Relaxed structures: Fm-3m SrF2(111) on I4/mmm Ba2SnO4(001)

6 cells of SrF2(111) on 5 of Ba2SnO4(001), with [10-1] along [010]; the film is strained by +1.5% and −2.3% in the plane and +0.6% along its normal. The learned potential PET-MAD placed the film on the substrate, for up to three pairs of terminations. DFT then relaxed up to 6 Å on each side of the interface, with the rest of the substrate held and the rest of the film rigid, and the same atoms of each slab alone.

The strained slab of Fm-3m SrF2(111) alone (72 F and 36 Sr atoms), relaxed in r2SCAN+rVV10:
108
Lattice="4.1438 0 0 0 20.719 0 0 0 32" pbc="T T F"
F 3.156 0.29 6.807
F 1.084 3.743 6.807
F 3.156 7.196 6.807
F 1.084 10.649 6.807
F 3.156 14.103 6.807
F 1.084 17.556 6.807
Sr 1.082 1.432 7.637
Sr 3.154 4.885 7.637
Sr 1.082 8.338 7.637
Sr 3.154 11.791 7.637
Sr 1.082 15.244 7.637
Sr 3.154 18.698 7.637
F 3.155 2.566 8.49
F 1.083 6.019 8.49
F 3.155 9.472 8.49
F 1.083 12.925 8.49
F 3.155 16.379 8.49
F 1.083 19.832 8.49
F 1.083 1.464 10.119
F 3.155 4.917 10.119
F 1.083 8.37 10.119
F 3.155 11.823 10.119
F 1.083 15.276 10.119
F 3.155 18.73 10.119
Sr 3.153 2.595 10.972
Sr 1.081 6.048 10.972
Sr 3.153 9.501 10.972
Sr 1.081 12.954 10.972
Sr 3.153 16.407 10.972
Sr 1.081 19.861 10.972
F 3.153 0.274 11.819
F 1.081 3.727 11.819
F 3.153 7.18 11.819
F 1.081 10.633 11.819
F 3.153 14.086 11.819
F 1.081 17.539 11.819
F 3.154 2.614 13.481
F 1.082 6.067 13.481
F 3.154 9.52 13.481
F 1.082 12.973 13.481
F 3.154 16.426 13.481
F 1.082 19.88 13.481
Sr 3.154 0.293 14.326
Sr 1.082 3.746 14.326
Sr 3.154 7.2 14.326
Sr 1.082 10.653 14.326
Sr 3.154 14.106 14.326
Sr 1.082 17.559 14.326
F 1.081 1.425 15.171
F 3.153 4.878 15.171
F 1.081 8.331 15.171
F 3.153 11.784 15.171
F 1.081 15.237 15.171
F 3.153 18.691 15.171
F 3.154 0.312 16.833
F 1.082 3.765 16.833
F 3.154 7.218 16.833
F 1.082 10.671 16.833
F 3.154 14.124 16.833
F 1.082 17.577 16.833
Sr 1.082 1.444 17.679
Sr 3.154 4.897 17.679
Sr 1.082 8.351 17.679
Sr 3.154 11.804 17.679
Sr 1.082 15.257 17.679
Sr 3.154 18.71 17.679
F 3.153 2.576 18.523
F 1.081 6.029 18.523
F 3.153 9.482 18.523
F 1.081 12.935 18.523
F 3.153 16.388 18.523
F 1.081 19.841 18.523
F 1.082 1.463 20.185
F 3.154 4.916 20.185
F 1.082 8.369 20.185
F 3.154 11.822 20.185
F 1.082 15.275 20.185
F 3.154 18.729 20.185
Sr 3.151 2.594 21.032
Sr 1.079 6.047 21.032
Sr 3.151 9.501 21.032
Sr 1.079 12.954 21.032
Sr 3.151 16.407 21.032
Sr 1.079 19.86 21.032
F 3.154 0.273 21.882
F 1.082 3.726 21.882
F 3.154 7.18 21.882
F 1.082 10.633 21.882
F 3.154 14.086 21.882
F 1.082 17.539 21.882
F 3.157 2.621 23.514
F 1.085 6.074 23.514
F 3.157 9.527 23.514
F 1.085 12.98 23.514
F 3.157 16.434 23.514
F 1.085 19.887 23.514
Sr 3.156 0.301 24.365
Sr 1.084 3.754 24.365
Sr 3.156 7.207 24.365
Sr 1.084 10.66 24.365
Sr 3.156 14.113 24.365
Sr 1.084 17.567 24.365
F 1.086 1.443 25.193
F 3.158 4.896 25.193
F 1.086 8.349 25.193
F 3.158 11.802 25.193
F 1.086 15.255 25.193
F 3.158 18.709 25.193
